Relaxed structures: BiClTe on BiOBr

In the stack, the two sheets are strained by up to about 3% to share a cell.

The stack (Bi36Br24Cl12O24Te12), relaxed in r2SCAN+rVV10:
108
Lattice="12.5373 0 0 4.5832 14.76 0 0 0 26.7113" pbc="T T F"
Br 10.639 0.614 7.023
Br 6.841 1.845 7.024
Br 3.043 3.076 7.023
Br 11.786 4.304 7.023
Br 7.988 5.535 7.025
Br 4.189 6.766 7.023
Br 12.93 7.993 7.023
Br 9.134 9.225 7.025
Br 5.336 10.457 7.023
Br 14.075 11.684 7.023
Br 10.278 12.915 7.025
Br 6.482 14.147 7.023
Bi 4.372 0.615 8.601
Bi 13.109 1.845 8.601
Bi 9.312 3.075 8.601
Bi 5.517 4.304 8.601
Bi 1.718 5.535 8.6
Bi 10.458 6.764 8.6
Bi 6.661 7.994 8.601
Bi 2.864 9.226 8.6
Bi 11.606 10.456 8.6
Bi 7.808 11.685 8.6
Bi 16.547 12.916 8.601
Bi 12.752 14.147 8.601
O 2.471 1.231 9.831
O 11.212 2.461 9.83
O 7.416 3.689 9.829
O 3.618 4.919 9.828
O 12.357 6.15 9.831
O 8.563 7.38 9.829
O 4.764 8.611 9.825
O 13.501 9.839 9.828
O 9.706 11.069 9.831
O 5.909 12.303 9.827
O 14.647 13.531 9.827
O 10.851 14.758 9.83
O 0 0.003 9.869
O 8.739 1.231 9.867
O 4.943 2.458 9.869
O 1.146 3.69 9.87
O 9.888 4.919 9.869
O 6.09 6.147 9.865
O 2.291 7.38 9.866
O 11.031 8.61 9.87
O 7.236 9.839 9.867
O 15.974 11.073 9.864
O 12.175 12.302 9.868
O 8.38 13.53 9.87
Bi 10.637 0.615 11.095
Bi 6.843 1.845 11.096
Bi 3.044 3.075 11.091
Bi 11.782 4.303 11.093
Bi 7.988 5.533 11.093
Bi 4.189 6.764 11.088
Bi 12.927 7.994 11.089
Bi 9.135 9.225 11.09
Bi 5.337 10.457 11.086
Bi 14.075 11.686 11.091
Bi 10.281 12.917 11.093
Bi 6.484 14.147 11.09
Br 2.872 9.237 12.644
Br 4.371 0.612 12.694
Br 13.105 1.85 12.692
Br 9.312 3.071 12.691
Br 5.53 4.294 12.67
Br 1.738 5.542 12.678
Br 10.462 6.76 12.695
Br 6.658 7.979 12.655
Br 11.608 10.461 12.69
Br 7.79 11.677 12.68
Br 16.529 12.924 12.658
Br 12.748 14.153 12.685
Te 2.414 1.417 16.301
Te 6.59 1.42 16.288
Te 10.77 1.411 16.291
Te 4.592 5.118 16.312
Te 8.775 5.113 16.293
Te 12.949 5.103 16.307
Te 6.79 8.81 16.324
Te 10.968 8.796 16.305
Te 15.145 8.788 16.331
Te 4.814 12.478 16.32
Te 8.99 12.491 16.306
Te 13.167 12.478 16.299
Bi 0.313 0.169 18.084
Bi 4.493 0.168 18.082
Bi 8.672 0.168 18.073
Bi 2.502 3.856 18.087
Bi 6.685 3.857 18.079
Bi 10.859 3.858 18.078
Bi 4.694 7.546 18.103
Bi 8.874 7.548 18.089
Bi 13.046 7.546 18.095
Bi 6.887 11.239 18.1
Bi 11.063 11.237 18.085
Bi 15.24 11.238 18.096
Cl 4.577 2.619 19.724
Cl 8.749 2.612 19.722
Cl 12.93 2.617 19.725
Cl 2.586 6.305 19.73
Cl 6.772 6.3 19.731
Cl 10.939 6.294 19.729
Cl 4.784 10 19.731
Cl 8.97 9.992 19.732
Cl 13.141 9.99 19.73
Cl 6.971 13.698 19.729
Cl 11.152 13.688 19.725
Cl 15.329 13.689 19.726
